Ba4BiSbO8 (Cmmm)

The starting structure is a guess, made by putting other elements into another crystal's structure, and relaxing or resizing it with learned potentials.

Method
r2SCAN: meta-GGA DFT (our DFT code), gave the structure
MACE-MPA-0: machine-learned potential, relaxed for itself
HSE06: hybrid DFT (our DFT code), relaxed for itself
N12: plane-wave DFT (VASP), at the r2SCAN geometry

Computing times, on virtual CPUs of a shared AMD EPYC server
Method | k-points | One run
r2SCAN (our DFT code) | 4×4×4 | 45 s on 1 CPU
r2SCAN (VASP) | 4×4×4 | not given
N12 (VASP) | 4×4×4 | not given
SCAN (VASP) | 4×4×4 | not given
CAM-B3LYP (our DFT code) | 2×2×2 | 48 s on 1 CPU
HSE06 (our DFT code) | 2×2×2 | 41 s on 1 CPU
HSE06 (VASP) | 2×2×2 | not given
MACE-MPA-0 | n/a | under 1 s on 1 CPU
One run is the wall time to compute the 14-atom cell from scratch, at fixed geometry with those k-points, plus any analysis of its bands, orbitals and charges, which differs between methods. Semilocal runs correct the energies, forces and stresses of CAM-B3LYP (our DFT code), HSE06 (our DFT code) and HSE06 (VASP) for a coarse k-mesh, and a single run's time leaves them out.

N12 is a nonseparable gradient functional of the Minnesota family, fitted to molecules and solids.

Structure
The crystal is orthorhombic (Cmmm). Its primitive cell in fractional coordinates:
a, b, c = 7.39, 7.39, 6.089 Å; α, β, γ = 90°, 90°, 131.83°
O 0.8279 0.1721 0
O 0.1721 0.8279 0
O 0.6512 0.3488 0.5
O 0.3488 0.6512 0.5
O 0.2648 0.2648 0.2723
O 0.7352 0.7352 0.7277
O 0.7352 0.7352 0.2723
O 0.2648 0.2648 0.7277
Sb 0.5 0.5 0.5
Ba 0.645 0.355 0
Ba 0.355 0.645 0
Ba 0.8518 0.1482 0.5
Ba 0.1482 0.8518 0.5
Bi 0 0 0

Bi has 6 O at 2.30 to 2.32 Å; Sb has 6 O at 1.98 to 2.04 Å.

Properties
Property | Method and value
Formation energy (eV/atom) | r2SCAN gives −2.406, MACE-MPA-0 gives −2.330, HSE06 gives −2.207
Mean electronic permittivity | N12 gives 4.62

Stability
At 0 K, PBEsol in our DFT code finds it unstable, with imaginary vibration at the zone centre (down to 101i cm⁻¹).